Relaxed structures from a DFT study of the ligand transfer O* + SOCl2 → O-SOCl* + Cl*, which hands Cl to a top Ni atom (originally bonded to 5 O) on bare NiO(100)

They can include metastable forms and reference structures, such as a clean host or a free molecule. Learned potentials proposed many of the starting structures, and made any amorphous part.

A slab (80 Ni and 80 O atoms), relaxed in r2SCAN+rVV10 with the first 64 atoms held:
160
Lattice="11.7531 0 0 2.9383 11.7208 0 0 0 25" pbc="T T F"
O 0 0.001 6
O 2.938 0.001 6
O 5.876 0.001 6
O 8.815 0.001 6
Ni 1.469 1.471 6.013
Ni 4.407 1.471 6.012
Ni 7.346 1.471 6.012
Ni 10.284 1.471 6.012
O 2.938 2.932 6
O 5.876 2.932 6
O 8.815 2.932 6
O 11.753 2.932 6
Ni 1.469 4.401 6.013
Ni 4.407 4.401 6.013
Ni 7.346 4.401 6.013
Ni 10.284 4.401 6.013
O 2.938 5.862 6
O 5.876 5.862 6
O 8.815 5.862 6
O 11.753 5.862 6
Ni 4.407 7.331 6.013
Ni 7.346 7.331 6.013
Ni 10.284 7.331 6.013
Ni 13.222 7.331 6.013
O 2.938 8.792 6
O 5.877 8.792 6
O 8.815 8.792 6
O 11.753 8.792 6
Ni 4.407 10.261 6.013
Ni 7.346 10.261 6.013
Ni 10.284 10.261 6.013
Ni 13.222 10.261 6.013
Ni 2.938 2.915 8.049
Ni 5.877 2.915 8.049
Ni 8.815 2.915 8.049
Ni 11.753 2.915 8.049
Ni 2.938 5.845 8.049
Ni 5.877 5.845 8.049
Ni 8.815 5.845 8.049
Ni 11.753 5.845 8.049
Ni 2.938 8.775 8.049
Ni 5.877 8.775 8.049
Ni 8.815 8.775 8.049
Ni 11.753 8.775 8.049
Ni 2.938 11.705 8.049
Ni 5.876 11.705 8.049
Ni 8.815 11.705 8.049
Ni 11.753 11.705 8.049
O 1.469 1.448 8.062
O 4.407 1.448 8.061
O 7.346 1.448 8.061
O 10.284 1.448 8.062
O 1.469 4.378 8.062
O 4.407 4.378 8.062
O 7.346 4.378 8.062
O 10.284 4.378 8.062
O 4.407 7.308 8.062
O 7.346 7.308 8.062
O 10.284 7.308 8.062
O 13.222 7.308 8.062
O 4.407 10.238 8.062
O 7.346 10.238 8.062
O 10.284 10.238 8.062
O 13.222 10.238 8.062
Ni 1.469 1.441 10.131
Ni 4.408 1.442 10.131
Ni 7.346 1.441 10.131
Ni 10.284 1.441 10.131
O 2.938 2.907 10.13
O 5.878 2.905 10.131
O 8.816 2.908 10.131
O 11.753 2.906 10.131
Ni 1.469 4.372 10.131
Ni 4.407 4.372 10.131
Ni 7.345 4.372 10.131
Ni 10.284 4.372 10.131
O 2.937 5.838 10.13
O 5.876 5.837 10.13
O 8.815 5.837 10.13
O 11.752 5.835 10.131
Ni 4.407 7.302 10.131
Ni 7.345 7.302 10.131
Ni 10.284 7.302 10.131
Ni 13.222 7.302 10.131
O 2.939 8.768 10.131
O 5.876 8.767 10.13
O 8.815 8.767 10.132
O 11.753 8.766 10.131
Ni 4.407 10.232 10.131
Ni 7.346 10.232 10.131
Ni 10.284 10.232 10.131
Ni 13.222 10.232 10.131
O 2.939 11.698 10.131
O 5.878 11.697 10.13
O 8.814 11.696 10.132
O 11.752 11.698 10.131
O 1.469 1.435 12.201
O 4.407 1.435 12.2
O 7.346 1.434 12.2
O 10.283 1.435 12.2
Ni 2.938 2.898 12.213
Ni 5.877 2.898 12.213
Ni 8.815 2.898 12.213
Ni 11.753 2.898 12.213
O 1.469 4.365 12.201
O 4.407 4.365 12.199
O 7.346 4.365 12.2
O 10.285 4.366 12.201
Ni 2.939 5.828 12.214
Ni 5.877 5.828 12.213
Ni 8.815 5.828 12.213
Ni 11.753 5.828 12.213
O 4.408 7.296 12.2
O 7.347 7.297 12.2
O 10.284 7.296 12.2
O 13.221 7.295 12.201
Ni 2.938 8.758 12.213
Ni 5.877 8.758 12.214
Ni 8.815 8.759 12.213
Ni 11.753 8.758 12.213
O 4.408 10.227 12.2
O 7.346 10.226 12.2
O 10.284 10.226 12.2
O 13.222 10.226 12.2
Ni 2.938 11.689 12.213
Ni 5.877 11.689 12.213
Ni 8.815 11.688 12.213
Ni 11.753 11.688 12.213
Ni 1.469 1.413 14.249
Ni 4.408 1.414 14.249
Ni 7.346 1.413 14.25
Ni 10.284 1.413 14.25
Ni 1.47 4.343 14.249
Ni 4.408 4.344 14.249
Ni 7.345 4.343 14.249
Ni 10.284 4.343 14.25
Ni 4.408 7.273 14.249
Ni 7.345 7.273 14.249
Ni 10.284 7.274 14.25
Ni 13.223 7.274 14.249
Ni 4.407 10.203 14.249
Ni 7.345 10.204 14.25
Ni 10.284 10.204 14.25
Ni 13.223 10.204 14.249
O 2.938 2.882 14.263
O 5.877 2.882 14.262
O 8.815 2.883 14.262
O 11.753 2.883 14.263
O 2.938 5.813 14.263
O 5.877 5.813 14.263
O 8.816 5.813 14.263
O 11.753 5.813 14.262
O 2.938 8.743 14.262
O 5.877 8.743 14.263
O 8.815 8.743 14.262
O 11.753 8.743 14.262
O 2.938 11.674 14.263
O 5.877 11.673 14.262
O 8.815 11.673 14.261
O 11.753 11.673 14.262

A slab (2 Cl, 80 Ni, 81 O and 1 S atoms, net moment 2 μB), relaxed in r2SCAN+rVV10 with the first 64 atoms held:
164
Lattice="11.7531 0 0 2.9383 11.7208 0 0 0 25" pbc="T T F"
O 0 0.001 6
O 2.938 0.001 6
O 5.876 0.001 6
O 8.815 0.001 6
Ni 1.469 1.471 6.013
Ni 4.407 1.471 6.012
Ni 7.346 1.471 6.012
Ni 10.284 1.471 6.012
O 2.938 2.932 6
O 5.876 2.932 6
O 8.815 2.932 6
O 11.753 2.932 6
Ni 1.469 4.401 6.013
Ni 4.407 4.401 6.013
Ni 7.346 4.401 6.013
Ni 10.284 4.401 6.013
O 2.938 5.862 6
O 5.876 5.862 6
O 8.815 5.862 6
O 11.753 5.862 6
Ni 4.407 7.331 6.013
Ni 7.346 7.331 6.013
Ni 10.284 7.331 6.013
Ni 13.222 7.331 6.013
O 2.938 8.792 6
O 5.877 8.792 6
O 8.815 8.792 6
O 11.753 8.792 6
Ni 4.407 10.261 6.013
Ni 7.346 10.261 6.013
Ni 10.284 10.261 6.013
Ni 13.222 10.261 6.013
Ni 2.938 2.915 8.049
Ni 5.877 2.915 8.049
Ni 8.815 2.915 8.049
Ni 11.753 2.915 8.049
Ni 2.938 5.845 8.049
Ni 5.877 5.845 8.049
Ni 8.815 5.845 8.049
Ni 11.753 5.845 8.049
Ni 2.938 8.775 8.049
Ni 5.877 8.775 8.049
Ni 8.815 8.775 8.049
Ni 11.753 8.775 8.049
Ni 2.938 11.705 8.049
Ni 5.876 11.705 8.049
Ni 8.815 11.705 8.049
Ni 11.753 11.705 8.049
O 1.469 1.448 8.062
O 4.407 1.448 8.061
O 7.346 1.448 8.061
O 10.284 1.448 8.062
O 1.469 4.378 8.062
O 4.407 4.378 8.062
O 7.346 4.378 8.062
O 10.284 4.378 8.062
O 4.407 7.308 8.062
O 7.346 7.308 8.062
O 10.284 7.308 8.062
O 13.222 7.308 8.062
O 4.407 10.238 8.062
O 7.346 10.238 8.062
O 10.284 10.238 8.062
O 13.222 10.238 8.062
Ni 1.469 1.441 10.133
Ni 4.406 1.442 10.131
Ni 7.346 1.442 10.13
Ni 10.286 1.44 10.131
O 2.936 2.905 10.131
O 5.878 2.906 10.129
O 8.817 2.906 10.129
O 11.754 2.908 10.131
Ni 1.469 4.37 10.132
Ni 4.405 4.367 10.138
Ni 7.348 4.369 10.127
Ni 10.284 4.371 10.132
O 2.937 5.833 10.131
O 5.874 5.835 10.123
O 8.818 5.834 10.132
O 11.751 5.835 10.132
Ni 4.402 7.302 10.124
Ni 7.351 7.303 10.128
Ni 10.283 7.302 10.131
Ni 13.221 7.302 10.127
O 2.938 8.769 10.129
O 5.876 8.768 10.12
O 8.818 8.771 10.13
O 11.752 8.769 10.129
Ni 4.406 10.236 10.139
Ni 7.347 10.235 10.128
Ni 10.284 10.233 10.131
Ni 13.222 10.233 10.131
O 2.937 11.697 10.134
O 5.877 11.696 10.134
O 8.816 11.697 10.131
O 11.753 11.695 10.132
O 1.467 1.438 12.201
O 4.41 1.434 12.195
O 7.351 1.434 12.196
O 10.284 1.438 12.2
Ni 2.942 2.901 12.218
Ni 5.872 2.903 12.211
Ni 8.816 2.897 12.21
Ni 11.755 2.897 12.214
O 4.401 4.35 12.223
O 1.462 4.365 12.206
O 7.355 4.357 12.196
O 10.285 4.364 12.206
Ni 2.941 5.826 12.21
Ni 5.876 5.827 12.175
Ni 8.812 5.832 12.221
Ni 11.751 5.83 12.214
O 4.392 7.292 12.208
O 7.37 7.294 12.193
O 10.285 7.298 12.202
O 13.21 7.298 12.182
Ni 2.941 8.762 12.204
Ni 5.877 8.757 12.171
Ni 8.812 8.758 12.218
Ni 11.751 8.76 12.21
O 4.403 10.23 12.226
O 7.353 10.233 12.199
O 10.283 10.227 12.206
O 13.218 10.226 12.207
Ni 2.944 11.685 12.226
Ni 5.871 11.687 12.221
Ni 8.815 11.694 12.213
Ni 11.756 11.69 12.215
O 5.891 5.86 14.126
O 5.886 8.713 14.132
O 2.965 -0.001 14.238
O 5.901 2.854 14.24
Ni 7.329 4.343 14.241
O 2.915 5.872 14.211
Ni 13.22 7.278 14.235
O 2.916 8.695 14.212
Ni 7.331 10.21 14.244
Ni 1.471 1.41 14.258
Ni 4.412 1.436 14.25
Ni 7.35 1.416 14.251
Ni 10.286 1.417 14.253
O 2.92 2.859 14.252
O 8.816 2.874 14.259
O 11.757 2.875 14.262
Ni 1.491 4.346 14.251
Ni 10.283 4.343 14.251
O 8.818 5.825 14.259
O 11.751 5.838 14.255
Ni 4.437 7.288 14.281
Ni 7.322 7.285 14.318
Ni 10.273 7.278 14.255
O 8.815 8.744 14.265
O 11.751 8.731 14.26
Ni 10.28 10.204 14.25
Ni 13.241 10.198 14.253
O 8.812 11.696 14.254
O 11.754 11.688 14.258
O 14.678 11.706 14.253
Ni 4.421 4.372 14.387
Ni 4.423 10.189 14.388
S 5.018 7.286 16.428
O 6.499 7.279 16.383
Cl 4.559 4.813 16.676
Cl 4.567 9.757 16.679

A slab (2 Cl, 80 Ni, 81 O and 1 S atoms, net moment 2 μB), relaxed in r2SCAN+rVV10 with the first 64 atoms held:
164
Lattice="11.7531 0 0 2.9383 11.7208 0 0 0 25" pbc="T T F"
O 0 0.001 6
O 2.938 0.001 6
O 5.876 0.001 6
O 8.815 0.001 6
Ni 1.469 1.471 6.013
Ni 4.407 1.471 6.012
Ni 7.346 1.471 6.012
Ni 10.284 1.471 6.012
O 2.938 2.932 6
O 5.876 2.932 6
O 8.815 2.932 6
O 11.753 2.932 6
Ni 1.469 4.401 6.013
Ni 4.407 4.401 6.013
Ni 7.346 4.401 6.013
Ni 10.284 4.401 6.013
O 2.938 5.862 6
O 5.876 5.862 6
O 8.815 5.862 6
O 11.753 5.862 6
Ni 4.407 7.331 6.013
Ni 7.346 7.331 6.013
Ni 10.284 7.331 6.013
Ni 13.222 7.331 6.013
O 2.938 8.792 6
O 5.877 8.792 6
O 8.815 8.792 6
O 11.753 8.792 6
Ni 4.407 10.261 6.013
Ni 7.346 10.261 6.013
Ni 10.284 10.261 6.013
Ni 13.222 10.261 6.013
Ni 2.938 2.915 8.049
Ni 5.877 2.915 8.049
Ni 8.815 2.915 8.049
Ni 11.753 2.915 8.049
Ni 2.938 5.845 8.049
Ni 5.877 5.845 8.049
Ni 8.815 5.845 8.049
Ni 11.753 5.845 8.049
Ni 2.938 8.775 8.049
Ni 5.877 8.775 8.049
Ni 8.815 8.775 8.049
Ni 11.753 8.775 8.049
Ni 2.938 11.705 8.049
Ni 5.876 11.705 8.049
Ni 8.815 11.705 8.049
Ni 11.753 11.705 8.049
O 1.469 1.448 8.062
O 4.407 1.448 8.061
O 7.346 1.448 8.061
O 10.284 1.448 8.062
O 1.469 4.378 8.062
O 4.407 4.378 8.062
O 7.346 4.378 8.062
O 10.284 4.378 8.062
O 4.407 7.308 8.062
O 7.346 7.308 8.062
O 10.284 7.308 8.062
O 13.222 7.308 8.062
O 4.407 10.238 8.062
O 7.346 10.238 8.062
O 10.284 10.238 8.062
O 13.222 10.238 8.062
Ni 1.467 1.442 10.128
Ni 4.41 1.446 10.139
Ni 7.346 1.444 10.132
Ni 10.284 1.442 10.132
O 2.936 2.905 10.134
O 5.878 2.907 10.135
O 8.816 2.905 10.134
O 11.752 2.906 10.131
Ni 1.469 4.371 10.13
Ni 4.408 4.37 10.132
Ni 7.346 4.372 10.133
Ni 10.283 4.373 10.132
O 2.938 5.835 10.129
O 5.875 5.838 10.13
O 8.817 5.836 10.131
O 11.754 5.836 10.131
Ni 4.405 7.299 10.128
Ni 7.348 7.297 10.138
Ni 10.284 7.301 10.131
Ni 13.222 7.301 10.132
O 2.936 8.763 10.131
O 5.878 8.765 10.123
O 8.814 8.765 10.131
O 11.754 8.765 10.132
Ni 4.402 10.233 10.13
Ni 7.351 10.233 10.125
Ni 10.286 10.232 10.127
Ni 13.223 10.232 10.132
O 2.934 11.701 10.13
O 5.879 11.697 10.12
O 8.816 11.699 10.128
O 11.754 11.7 10.129
O 1.461 1.441 12.2
O 4.413 1.44 12.226
O 7.35 1.435 12.207
O 10.284 1.436 12.207
Ni 2.942 2.893 12.219
Ni 5.871 2.896 12.226
Ni 8.812 2.902 12.217
Ni 11.752 2.902 12.214
O 1.464 4.368 12.196
O 4.403 4.366 12.197
O 7.347 4.364 12.201
O 10.286 4.366 12.201
Ni 2.938 5.825 12.209
Ni 5.882 5.83 12.212
Ni 8.81 5.833 12.218
Ni 11.751 5.83 12.212
O 4.399 7.287 12.197
O 7.351 7.281 12.224
O 10.289 7.295 12.206
O 13.222 7.293 12.206
Ni 2.942 8.762 12.22
Ni 5.878 8.757 12.175
Ni 8.812 8.757 12.211
Ni 11.755 8.76 12.214
O 4.384 10.224 12.197
O 7.362 10.223 12.209
O 10.296 10.227 12.181
O 13.221 10.229 12.203
Ni 2.941 11.687 12.219
Ni 5.876 11.687 12.172
Ni 8.812 11.693 12.204
Ni 11.755 11.69 12.21
O 5.875 8.79 14.127
O 5.87 11.647 14.133
Ni 1.483 1.416 14.246
O 2.912 2.929 14.237
Ni 1.463 4.352 14.25
O 5.843 5.784 14.239
Ni 4.421 7.27 14.241
Ni 13.227 7.274 14.249
O 8.846 8.808 14.209
Ni 10.287 10.209 14.235
O 8.841 11.617 14.213
Ni 7.325 1.411 14.253
Ni 10.283 1.415 14.251
O 5.887 2.918 14.253
O 8.813 2.894 14.26
O 11.759 2.905 14.256
Ni 4.407 4.337 14.254
Ni 10.278 4.349 14.255
Ni 7.346 4.36 14.255
O 2.939 5.796 14.258
O 8.83 5.796 14.255
O 11.758 5.809 14.262
Ni 10.262 7.276 14.252
O 2.934 8.747 14.262
O 11.746 8.773 14.253
Ni 4.433 10.215 14.321
Ni 7.315 10.218 14.282
Ni 13.236 10.207 14.255
O 2.934 11.678 14.267
O 11.749 11.656 14.259
Ni 4.395 1.399 14.387
Ni 7.325 7.301 14.386
O 5.25 10.208 16.378
S 6.731 10.215 16.428
Cl 4.247 0.971 16.677
Cl 7.196 7.747 16.676

A slab (2 Cl, 80 Ni, 81 O and 1 S atoms), relaxed in r2SCAN+rVV10 with the first 64 atoms held:
164
Lattice="11.7531 0 0 2.9383 11.7208 0 0 0 25" pbc="T T F"
O 0 0.001 6
O 2.938 0.001 6
O 5.876 0.001 6
O 8.815 0.001 6
Ni 1.469 1.471 6.013
Ni 4.407 1.471 6.012
Ni 7.346 1.471 6.012
Ni 10.284 1.471 6.012
O 2.938 2.932 6
O 5.876 2.932 6
O 8.815 2.932 6
O 11.753 2.932 6
Ni 1.469 4.401 6.013
Ni 4.407 4.401 6.013
Ni 7.346 4.401 6.013
Ni 10.284 4.401 6.013
O 2.938 5.862 6
O 5.876 5.862 6
O 8.815 5.862 6
O 11.753 5.862 6
Ni 4.407 7.331 6.013
Ni 7.346 7.331 6.013
Ni 10.284 7.331 6.013
Ni 13.222 7.331 6.013
O 2.938 8.792 6
O 5.877 8.792 6
O 8.815 8.792 6
O 11.753 8.792 6
Ni 4.407 10.261 6.013
Ni 7.346 10.261 6.013
Ni 10.284 10.261 6.013
Ni 13.222 10.261 6.013
Ni 2.938 2.915 8.049
Ni 5.877 2.915 8.049
Ni 8.815 2.915 8.049
Ni 11.753 2.915 8.049
Ni 2.938 5.845 8.049
Ni 5.877 5.845 8.049
Ni 8.815 5.845 8.049
Ni 11.753 5.845 8.049
Ni 2.938 8.775 8.049
Ni 5.877 8.775 8.049
Ni 8.815 8.775 8.049
Ni 11.753 8.775 8.049
Ni 2.938 11.705 8.049
Ni 5.876 11.705 8.049
Ni 8.815 11.705 8.049
Ni 11.753 11.705 8.049
O 1.469 1.448 8.062
O 4.407 1.448 8.061
O 7.346 1.448 8.061
O 10.284 1.448 8.062
O 1.469 4.378 8.062
O 4.407 4.378 8.062
O 7.346 4.378 8.062
O 10.284 4.378 8.062
O 4.407 7.308 8.062
O 7.346 7.308 8.062
O 10.284 7.308 8.062
O 13.222 7.308 8.062
O 4.407 10.238 8.062
O 7.346 10.238 8.062
O 10.284 10.238 8.062
O 13.222 10.238 8.062
Ni 1.47 1.442 10.132
Ni 4.408 1.44 10.132
Ni 7.345 1.441 10.13
Ni 10.283 1.441 10.13
O 2.94 2.902 10.132
O 5.876 2.904 10.131
O 8.814 2.903 10.13
O 11.752 2.902 10.13
Ni 1.469 4.368 10.13
Ni 4.409 4.371 10.127
Ni 7.346 4.373 10.13
Ni 10.282 4.37 10.128
O 2.938 5.839 10.119
O 5.877 5.837 10.13
O 8.814 5.838 10.131
O 11.754 5.839 10.12
Ni 4.411 7.304 10.139
Ni 7.346 7.304 10.134
Ni 10.281 7.304 10.139
Ni 13.223 7.305 10.128
O 2.94 8.767 10.134
O 5.878 8.768 10.135
O 8.814 8.768 10.136
O 11.751 8.766 10.134
Ni 4.409 10.232 10.132
Ni 7.345 10.231 10.134
Ni 10.283 10.231 10.132
Ni 13.222 10.233 10.126
O 2.941 11.7 10.128
O 5.876 11.699 10.131
O 8.815 11.697 10.13
O 11.751 11.698 10.127
O 1.469 1.431 12.208
O 4.408 1.432 12.207
O 7.345 1.433 12.205
O 10.284 1.432 12.204
Ni 2.938 2.903 12.218
Ni 5.877 2.901 12.213
Ni 8.813 2.9 12.212
Ni 11.755 2.903 12.216
O 1.469 4.343 12.193
O 4.414 4.356 12.19
O 7.346 4.364 12.191
O 10.277 4.354 12.193
Ni 2.939 5.828 12.176
Ni 5.872 5.834 12.213
Ni 8.819 5.833 12.212
Ni 11.752 5.828 12.176
O 4.417 7.296 12.226
O 7.345 7.299 12.206
O 10.274 7.296 12.226
O 13.223 7.308 12.22
Ni 2.941 8.755 12.214
Ni 5.872 8.755 12.226
Ni 8.819 8.754 12.226
Ni 11.75 8.755 12.214
O 4.408 10.231 12.202
O 7.346 10.231 12.202
O 10.284 10.231 12.203
O 13.223 10.241 12.177
Ni 2.942 11.689 12.207
Ni 5.877 11.687 12.213
Ni 8.815 11.686 12.213
Ni 11.75 11.689 12.207
O 2.92 5.795 14.141
O 11.772 5.799 14.142
Ni 1.469 1.424 14.249
Ni 7.345 1.416 14.246
Ni 10.286 1.416 14.247
Ni 4.403 4.358 14.246
Ni 10.288 4.357 14.247
O 5.897 5.775 14.239
O 8.79 5.778 14.236
Ni 7.346 7.269 14.25
O 2.886 8.802 14.206
O 11.811 8.8 14.206
Ni 13.223 10.217 14.23
Ni 4.406 1.413 14.25
O 2.957 2.898 14.258
O 5.879 2.909 14.253
O 8.803 2.899 14.255
O 11.744 2.89 14.259
Ni 7.347 4.347 14.252
Ni 1.467 4.365 14.308
Ni 13.223 7.244 14.291
O 5.882 8.776 14.254
O 8.809 8.775 14.253
Ni 4.411 10.197 14.259
Ni 7.346 10.204 14.256
Ni 10.282 10.197 14.259
O 2.934 11.652 14.258
O 5.866 11.667 14.264
O 8.823 11.671 14.263
O 11.764 11.656 14.258
Ni 4.385 7.265 14.383
Ni 10.305 7.264 14.388
O 1.471 5.263 16.448
S 13.226 6.739 16.447
Cl 3.937 7.18 16.673
Cl 10.745 7.181 16.673

A slab (2 Cl, 80 Ni, 81 O and 1 S atoms), relaxed in r2SCAN+rVV10 with the first 64 atoms held:
164
Lattice="11.7531 0 0 2.9383 11.7208 0 0 0 25" pbc="T T F"
O 0 0.001 6
O 2.938 0.001 6
O 5.876 0.001 6
O 8.815 0.001 6
Ni 1.469 1.471 6.013
Ni 4.407 1.471 6.012
Ni 7.346 1.471 6.012
Ni 10.284 1.471 6.012
O 2.938 2.932 6
O 5.876 2.932 6
O 8.815 2.932 6
O 11.753 2.932 6
Ni 1.469 4.401 6.013
Ni 4.407 4.401 6.013
Ni 7.346 4.401 6.013
Ni 10.284 4.401 6.013
O 2.938 5.862 6
O 5.876 5.862 6
O 8.815 5.862 6
O 11.753 5.862 6
Ni 4.407 7.331 6.013
Ni 7.346 7.331 6.013
Ni 10.284 7.331 6.013
Ni 13.222 7.331 6.013
O 2.938 8.792 6
O 5.877 8.792 6
O 8.815 8.792 6
O 11.753 8.792 6
Ni 4.407 10.261 6.013
Ni 7.346 10.261 6.013
Ni 10.284 10.261 6.013
Ni 13.222 10.261 6.013
Ni 2.938 2.915 8.049
Ni 5.877 2.915 8.049
Ni 8.815 2.915 8.049
Ni 11.753 2.915 8.049
Ni 2.938 5.845 8.049
Ni 5.877 5.845 8.049
Ni 8.815 5.845 8.049
Ni 11.753 5.845 8.049
Ni 2.938 8.775 8.049
Ni 5.877 8.775 8.049
Ni 8.815 8.775 8.049
Ni 11.753 8.775 8.049
Ni 2.938 11.705 8.049
Ni 5.876 11.705 8.049
Ni 8.815 11.705 8.049
Ni 11.753 11.705 8.049
O 1.469 1.448 8.062
O 4.407 1.448 8.061
O 7.346 1.448 8.061
O 10.284 1.448 8.062
O 1.469 4.378 8.062
O 4.407 4.378 8.062
O 7.346 4.378 8.062
O 10.284 4.378 8.062
O 4.407 7.308 8.062
O 7.346 7.308 8.062
O 10.284 7.308 8.062
O 13.222 7.308 8.062
O 4.407 10.238 8.062
O 7.346 10.238 8.062
O 10.284 10.238 8.062
O 13.222 10.238 8.062
Ni 1.467 1.44 10.146
Ni 4.41 1.438 10.14
Ni 7.345 1.444 10.131
Ni 10.284 1.445 10.131
O 2.939 2.909 10.142
O 5.867 2.909 10.135
O 8.814 2.907 10.126
O 11.763 2.907 10.137
Ni 1.469 4.371 10.14
Ni 4.408 4.373 10.145
Ni 7.345 4.37 10.13
Ni 10.285 4.369 10.131
O 2.938 5.826 10.138
O 5.87 5.831 10.128
O 8.815 5.835 10.124
O 11.759 5.83 10.133
Ni 4.404 7.301 10.131
Ni 7.346 7.303 10.125
Ni 10.284 7.301 10.127
Ni 13.224 7.3 10.13
O 2.938 8.766 10.123
O 5.875 8.765 10.124
O 8.816 8.768 10.123
O 11.753 8.764 10.122
Ni 4.409 10.231 10.128
Ni 7.344 10.232 10.13
Ni 10.285 10.233 10.127
Ni 13.221 10.231 10.125
O 2.943 11.703 10.127
O 5.875 11.705 10.133
O 8.811 11.703 10.13
O 11.754 11.699 10.124
O 7.346 1.434 12.192
O 10.28 1.439 12.195
Ni 2.944 2.885 12.175
Ni 5.872 2.903 12.226
Ni 8.814 2.9 12.209
Ni 11.757 2.895 12.233
O 7.35 4.369 12.192
O 10.286 4.371 12.193
Ni 2.94 5.824 12.231
Ni 5.879 5.833 12.194
Ni 8.814 5.832 12.206
Ni 11.752 5.827 12.206
O 4.405 7.296 12.196
O 7.351 7.304 12.181
O 10.286 7.294 12.19
O 13.217 7.29 12.193
Ni 2.936 8.758 12.206
Ni 5.876 8.762 12.206
Ni 8.817 8.763 12.203
Ni 11.75 8.756 12.203
O 4.402 10.22 12.188
O 7.35 10.225 12.19
O 10.287 10.224 12.187
O 13.212 10.216 12.179
Ni 2.933 11.686 12.19
Ni 5.871 11.689 12.219
Ni 8.818 11.687 12.205
Ni 11.753 11.69 12.207
O 1.497 1.465 12.272
O 4.388 1.452 12.257
O 1.503 4.332 12.262
O 4.373 4.334 12.277
Ni 7.354 1.419 14.248
O 5.889 2.887 14.233
Ni 10.262 4.347 14.246
Ni 7.352 4.354 14.248
O 11.733 5.834 14.246
O 5.931 5.875 14.188
Ni 7.359 7.298 14.236
Ni 10.274 7.285 14.245
Ni 13.221 7.297 14.246
O 5.875 8.753 14.25
Ni 4.401 10.206 14.246
Ni 7.341 10.202 14.245
Ni 10.29 10.201 14.243
Ni 13.206 10.194 14.235
O 8.849 11.645 14.234
O 14.627 11.625 14.183
O 5.877 11.659 14.227
Ni 4.49 1.335 14.334
Ni 10.268 1.412 14.251
O 8.811 2.886 14.254
O 11.739 2.914 14.254
Ni 1.392 4.427 14.315
O 2.912 5.834 14.253
O 8.818 5.822 14.252
Ni 4.41 7.295 14.252
O 2.937 8.743 14.251
O 8.819 8.75 14.251
O 11.746 8.74 14.253
O 11.747 11.674 14.251
Ni 1.352 1.311 14.397
Ni 4.51 4.478 14.399
O 2.854 2.959 14.993
O 4.228 1.592 16.406
S 3.191 2.624 16.509
Cl 1.202 1.16 16.713
Cl 4.642 4.623 16.714
